Relaxed structures from a DFT study of C on N's site in Si2N2O (Cmc21)

They can include metastable forms, forms that only their symmetry keeps from distorting, and reference structures, such as a clean host or a free molecule. Many lattices were held, and may come from another functional. Learned potentials proposed many of the starting structures, and made any amorphous part.

A supercell with the defect (1 C, 31 N, 16 O and 32 Si atoms, net moment 1 μB), relaxed in r2SCAN:
80
Lattice="8.8847 5.501 0 4.4423 -8.2515 4.8559 4.4423 2.7505 -9.7118" pbc="T T T"
Si 7.314 -0.841 -7.304
Si 6.019 1.934 -7.285
Si 11.759 1.914 -7.28
Si 10.46 4.667 -7.276
O 4.451 1.597 -7.004
O 8.887 4.339 -7.03
N 6.963 0.676 -6.565
N 6.353 3.475 -6.576
N 10.823 0.679 -6.53
N 11.393 3.428 -6.528
N 15.261 3.429 -6.541
N 10.835 6.179 -6.527
Si 6.015 -1.937 -4.864
Si 11.768 -1.915 -4.864
Si 7.343 0.783 -4.891
Si 10.47 0.827 -4.856
Si 16.199 0.824 -4.855
Si 11.764 3.581 -4.855
Si 5.96 3.652 -4.904
Si 10.472 6.333 -4.855
O 8.879 -4.321 -4.598
O 13.336 -1.579 -4.591
O 8.898 1.154 -4.606
O 13.334 3.92 -4.607
N 6.36 -3.452 -4.109
N 11.402 -3.429 -4.123
N 6.975 -0.722 -4.116
N 10.831 -0.683 -4.105
N 15.851 -0.688 -4.093
C 6.34 2.068 -4.116
N 11.395 2.069 -4.104
N 10.829 4.82 -4.104
Si 6 -3.584 -2.432
Si 11.764 -3.564 -2.448
Si 7.318 -0.836 -2.428
Si 10.458 -0.826 -2.432
Si 16.207 -0.829 -2.419
Si 5.989 1.909 -2.358
Si 11.748 1.929 -2.427
Si 10.442 4.676 -2.433
O 8.89 -1.167 -2.174
O 13.315 1.595 -2.166
O 8.873 4.327 -2.198
O 4.418 1.567 -2.099
N 6.92 -4.826 -1.675
N 6.379 -2.073 -1.678
N 11.407 -2.054 -1.683
N 1.908 0.691 -1.682
N 10.811 0.689 -1.682
N 11.377 3.441 -1.679
N 6.944 0.663 -1.647
N 6.383 3.435 -1.646
Si 7.287 -4.655 -0.006
Si 2.864 -1.915 -0.006
Si 5.999 -1.919 -0.004
Si 11.775 -1.91 -0.007
Si 1.562 0.835 -0.002
Si 7.319 0.815 0.019
Si 10.455 0.826 -0.006
Si 6.023 3.581 0.023
O 8.84 -4.229 0.196
O 4.432 -1.564 0.239
O 13.344 -1.577 0.252
O 8.888 1.155 0.269
N 6.335 -3.437 0.749
N 11.38 -3.419 0.746
N 1.924 -0.682 0.745
N 10.832 -0.682 0.748
N 11.399 2.062 0.735
N 6.974 -6.181 0.753
N 6.945 -0.696 0.762
N 6.385 2.061 0.763
Si 7.306 -6.328 2.438
Si 6.002 -3.579 2.428
Si 11.742 -3.586 2.425
Si 10.457 -0.836 2.422
O 4.437 -3.928 2.692
O 8.888 -1.173 2.676
N 6.953 -4.807 3.174
N 11.389 -2.072 3.181

A supercell with the defect (1 C, 31 N, 16 O and 32 Si atoms, net moment 1 μB), relaxed in HSE06:
80
Lattice="8.8847 5.501 0 4.4423 -8.2515 4.8559 4.4423 2.7505 -9.7118" pbc="T T T"
Si 7.312 -0.839 -7.303
Si 6.021 1.935 -7.284
Si 11.757 1.917 -7.278
Si 10.462 4.669 -7.275
O 4.45 1.615 -7.016
O 8.887 4.357 -7.043
N 6.95 0.672 -6.56
N 6.366 3.471 -6.571
N 10.837 0.676 -6.525
N 11.381 3.424 -6.522
N 15.274 3.425 -6.536
N 10.846 6.175 -6.522
Si 6.018 -1.94 -4.862
Si 11.765 -1.917 -4.862
Si 7.342 0.778 -4.891
Si 10.473 0.825 -4.854
Si 16.196 0.822 -4.853
Si 11.761 3.579 -4.853
Si 5.963 3.652 -4.904
Si 10.474 6.331 -4.853
O 8.879 -4.343 -4.608
O 13.336 -1.6 -4.602
O 8.899 1.135 -4.617
O 13.334 3.901 -4.618
N 6.373 -3.448 -4.104
N 11.388 -3.426 -4.118
N 6.963 -0.718 -4.111
N 10.844 -0.679 -4.1
N 15.837 -0.684 -4.088
C 6.353 2.072 -4.111
N 11.383 2.073 -4.099
N 10.841 4.824 -4.098
Si 6.003 -3.581 -2.43
Si 11.762 -3.562 -2.447
Si 7.315 -0.833 -2.427
Si 10.46 -0.824 -2.431
Si 16.204 -0.827 -2.417
Si 5.991 1.912 -2.354
Si 11.746 1.931 -2.426
Si 10.444 4.677 -2.432
O 8.89 -1.146 -2.187
O 13.316 1.615 -2.179
O 8.872 4.345 -2.21
O 4.417 1.587 -2.111
N 6.908 -4.83 -1.67
N 6.392 -2.076 -1.673
N 11.394 -2.058 -1.677
N 1.919 0.687 -1.677
N 10.825 0.685 -1.676
N 11.365 3.437 -1.674
N 6.931 0.66 -1.641
N 6.395 3.431 -1.641
Si 7.285 -4.658 -0.005
Si 2.862 -1.918 -0.005
Si 6.003 -1.921 -0.003
Si 11.772 -1.912 -0.005
Si 1.564 0.832 0
Si 7.317 0.813 0.021
Si 10.458 0.824 -0.004
Si 6.025 3.579 0.024
O 8.841 -4.249 0.187
O 4.433 -1.584 0.227
O 13.344 -1.596 0.242
O 8.888 1.136 0.258
N 11.386 2.066 0.74
N 6.962 -6.177 0.758
N 6.349 -3.433 0.755
N 11.369 -3.414 0.751
N 1.937 -0.679 0.751
N 6.932 -0.692 0.768
N 10.844 -0.678 0.753
N 6.397 2.065 0.768
Si 7.302 -6.326 2.44
Si 6.005 -3.577 2.43
Si 11.74 -3.583 2.426
Si 10.46 -0.833 2.423
O 4.437 -3.908 2.68
O 8.888 -1.153 2.665
N 6.939 -4.811 3.18
N 11.376 -2.076 3.186

A supercell with the defect (1 C, 31 N, 16 O and 32 Si atoms, net moment 1 μB), relaxed in PBEsol:
80
Lattice="8.8847 5.501 0 4.4423 -8.2515 4.8559 4.4423 2.7505 -9.7118" pbc="T T T"
Si 7.32 -0.847 -7.307
Si 6.014 1.929 -7.287
Si 11.765 1.907 -7.283
Si 10.454 4.66 -7.279
O 4.452 1.559 -6.981
O 8.886 4.3 -7.008
N 6.983 0.68 -6.575
N 15.243 3.432 -6.551
N 6.332 3.48 -6.587
N 10.805 0.683 -6.539
N 11.413 3.43 -6.537
N 10.817 6.181 -6.536
Si 6.01 -1.931 -4.867
Si 11.774 -1.909 -4.867
Si 7.345 0.793 -4.892
Si 10.465 0.833 -4.858
Si 16.204 0.829 -4.858
Si 11.769 3.588 -4.858
Si 5.953 3.656 -4.908
Si 10.468 6.34 -4.857
O 8.879 -4.282 -4.576
O 13.336 -1.541 -4.566
O 8.897 1.19 -4.583
O 13.335 3.958 -4.584
N 11.421 -3.433 -4.133
N 6.993 -0.724 -4.125
N 10.813 -0.686 -4.114
N 15.871 -0.692 -4.102
N 15.225 2.045 -4.119
C 6.323 2.067 -4.125
N 11.415 2.067 -4.113
N 10.812 4.818 -4.113
Si 11.769 -3.57 -2.452
Si 5.995 -3.59 -2.435
Si 7.322 -0.842 -2.432
Si 10.453 -0.832 -2.435
Si 16.213 -0.836 -2.421
Si 5.984 1.903 -2.364
Si 11.753 1.923 -2.429
Si 10.436 4.669 -2.436
O 8.89 -1.205 -2.155
O 8.872 4.286 -2.18
O 4.417 1.528 -2.078
O 13.315 1.557 -2.145
N 6.938 -4.824 -1.685
N 6.361 -2.07 -1.688
N 11.426 -2.051 -1.692
N 1.888 0.695 -1.691
N 6.962 0.667 -1.656
N 10.792 0.692 -1.691
N 6.361 3.437 -1.655
N 11.395 3.444 -1.688
Si 7.292 -4.648 -0.009
Si 2.869 -1.908 -0.009
Si 5.994 -1.913 -0.007
Si 11.78 -1.905 -0.01
Si 1.557 0.842 -0.004
Si 7.324 0.821 0.016
Si 10.451 0.833 -0.009
Si 6.018 3.586 0.021
O 8.838 -4.187 0.216
O 4.432 -1.525 0.26
O 13.345 -1.541 0.275
O 8.889 1.193 0.292
N 6.994 -6.183 0.745
N 6.314 -3.44 0.739
N 11.395 -3.422 0.737
N 1.904 -0.685 0.737
N 10.814 -0.686 0.739
N 11.419 2.059 0.725
N 6.964 -0.7 0.753
N 6.366 2.057 0.754
Si 7.311 -6.335 2.436
Si 5.997 -3.585 2.425
Si 11.745 -3.594 2.422
Si 10.453 -0.843 2.419
O 4.438 -3.966 2.714
O 8.889 -1.211 2.697
N 6.973 -4.803 3.164
N 11.408 -2.07 3.172

A supercell with the defect (1 C, 31 N, 16 O and 32 Si atoms, net moment 1 μB), relaxed in RPBE:
80
Lattice="8.8847 5.501 0 4.4423 -8.2515 4.8559 4.4423 2.7505 -9.7118" pbc="T T T"
Si 7.326 -0.857 -7.307
Si 6.01 1.92 -7.288
Si 11.77 1.898 -7.284
Si 10.448 4.651 -7.28
O 4.454 1.508 -6.965
O 8.886 4.249 -6.992
N 7.01 0.684 -6.583
N 15.217 3.436 -6.559
N 6.309 3.484 -6.595
N 10.777 0.688 -6.548
N 11.439 3.435 -6.545
N 10.791 6.186 -6.545
Si 6.005 -1.923 -4.867
Si 11.78 -1.899 -4.867
Si 7.352 0.802 -4.892
Si 10.457 0.844 -4.859
Si 16.21 0.838 -4.859
Si 11.776 3.598 -4.859
Si 5.948 3.666 -4.908
Si 10.462 6.35 -4.858
O 8.879 -4.232 -4.56
O 13.336 -1.491 -4.551
O 8.895 1.244 -4.565
O 13.336 4.009 -4.568
N 11.446 -3.437 -4.142
N 7.02 -0.73 -4.134
N 10.786 -0.69 -4.124
N 15.898 -0.697 -4.112
N 15.2 2.04 -4.128
C 6.297 2.062 -4.134
N 11.44 2.063 -4.122
N 10.786 4.814 -4.122
Si 11.776 -3.579 -2.452
Si 5.989 -3.6 -2.436
Si 7.329 -0.852 -2.432
Si 10.447 -0.841 -2.436
Si 16.221 -0.845 -2.422
Si 5.975 1.893 -2.366
Si 11.759 1.914 -2.43
Si 10.431 4.661 -2.437
O 8.873 4.235 -2.164
O 8.89 -1.256 -2.137
O 4.416 1.476 -2.065
O 13.315 1.504 -2.129
N 6.966 -4.819 -1.693
N 6.335 -2.066 -1.696
N 11.452 -2.046 -1.701
N 1.861 0.7 -1.7
N 6.988 0.672 -1.667
N 10.766 0.697 -1.7
N 6.335 3.441 -1.665
N 11.422 3.449 -1.697
Si 7.3 -4.638 -0.01
Si 2.875 -1.9 -0.009
Si 5.988 -1.904 -0.008
Si 11.786 -1.896 -0.011
Si 7.33 0.831 0.014
Si 10.444 0.842 -0.01
Si 1.55 0.851 -0.005
Si 6.012 3.595 0.019
O 8.839 -4.137 0.232
O 4.432 -1.475 0.277
O 13.344 -1.49 0.291
O 8.888 1.244 0.306
N 7.019 -6.186 0.736
N 6.289 -3.445 0.731
N 11.422 -3.428 0.728
N 1.88 -0.689 0.728
N 6.989 -0.704 0.744
N 10.788 -0.69 0.73
N 6.34 2.053 0.745
N 11.443 2.055 0.717
Si 7.316 -6.343 2.435
Si 5.99 -3.595 2.425
Si 11.752 -3.604 2.421
Si 10.447 -0.852 2.418
O 4.437 -4.018 2.729
O 8.888 -1.263 2.713
N 6.999 -4.798 3.156
N 11.434 -2.066 3.163
